Relaxed crystal structures

PtBe (P63/mmc), relaxed in r2SCAN:
{"group": "P6_3/mmc", "cell": {"a": 3.568, "c": 4.326}, "sites": [["Be", "2a", 0, 0, 0], ["Pt", "2c", "1/3", "2/3", 0.25]]}

NaLiBe2As2 (P63/mmc), relaxed in r2SCAN:
{"group": "P6_3/mmc", "cell": {"a": 3.782, "c": 16.711}, "sites": [["Li", "2a", 0, 0, 0], ["Na", "2b", 0, 0, 0.25], ["As", "4f", "1/3", "2/3", 0.1138], ["Be", "4f", "1/3", "2/3", 0.61]]}

CaPtBe (P63/mmc), no spin, relaxed in r2SCAN:
{"group": "P6_3/mmc", "cell": {"a": 3.897, "c": 8.554}, "sites": [["Ca", "2a", 0, 0, 0], ["Be", "2c", "1/3", "2/3", 0.25], ["Pt", "2d", "1/3", "2/3", 0.75]]}

ScPtBe (P63/mmc), relaxed in r2SCAN:
{"group": "P6_3/mmc", "cell": {"a": 4.027, "c": 6.625}, "sites": [["Sc", "2a", 0, 0, 0], ["Be", "2c", "1/3", "2/3", 0.25], ["Pt", "2d", "1/3", "2/3", 0.75]]}

ZrPtBe (P63/mmc), no spin, relaxed in r2SCAN:
{"group": "P6_3/mmc", "cell": {"a": 4.091, "c": 6.511}, "sites": [["Zr", "2a", 0, 0, 0], ["Be", "2c", "1/3", "2/3", 0.25], ["Pt", "2d", "1/3", "2/3", 0.75]]}

ScPdBe (P63/mmc), no spin, relaxed in r2SCAN:
{"group": "P6_3/mmc", "cell": {"a": 4.069, "c": 6.502}, "sites": [["Sc", "2a", 0, 0, 0], ["Be", "2c", "1/3", "2/3", 0.25], ["Pd", "2d", "1/3", "2/3", 0.75]]}

LuPtBe (P63/mmc), relaxed in r2SCAN:
{"group": "P6_3/mmc", "cell": {"a": 4.015, "c": 7.336}, "sites": [["Lu", "2a", 0, 0, 0], ["Be", "2c", "1/3", "2/3", 0.25], ["Pt", "2d", "1/3", "2/3", 0.75]]}

ScPtBe (P63/mmc), no spin, relaxed in r2SCAN:
{"group": "P6_3/mmc", "cell": {"a": 4.012, "c": 13.374}, "sites": [["Sc", "2a", 0, 0, 0], ["Sc", "2b", 0, 0, 0.25], ["Pt", "4f", "1/3", "2/3", 0.1259], ["Be", "4f", "1/3", "2/3", 0.6192]]}

ScAuBe (P63/mmc), no spin, relaxed in r2SCAN:
{"group": "P6_3/mmc", "cell": {"a": 4.203, "c": 6.311}, "sites": [["Sc", "2a", 0, 0, 0], ["Be", "2c", "1/3", "2/3", 0.25], ["Au", "2d", "1/3", "2/3", 0.75]]}

LuAuBe (P63/mmc), relaxed in r2SCAN:
{"group": "P6_3/mmc", "cell": {"a": 4.192, "c": 7.04}, "sites": [["Lu", "2a", 0, 0, 0], ["Be", "2c", "1/3", "2/3", 0.25], ["Au", "2d", "1/3", "2/3", 0.75]]}

TiBeGe (P63/mmc), relaxed in r2SCAN:
{"group": "P6_3/mmc", "cell": {"a": 3.715, "c": 6.668}, "sites": [["Ti", "2a", 0, 0, 0], ["Be", "2c", "1/3", "2/3", 0.25], ["Ge", "2d", "1/3", "2/3", 0.75]]}
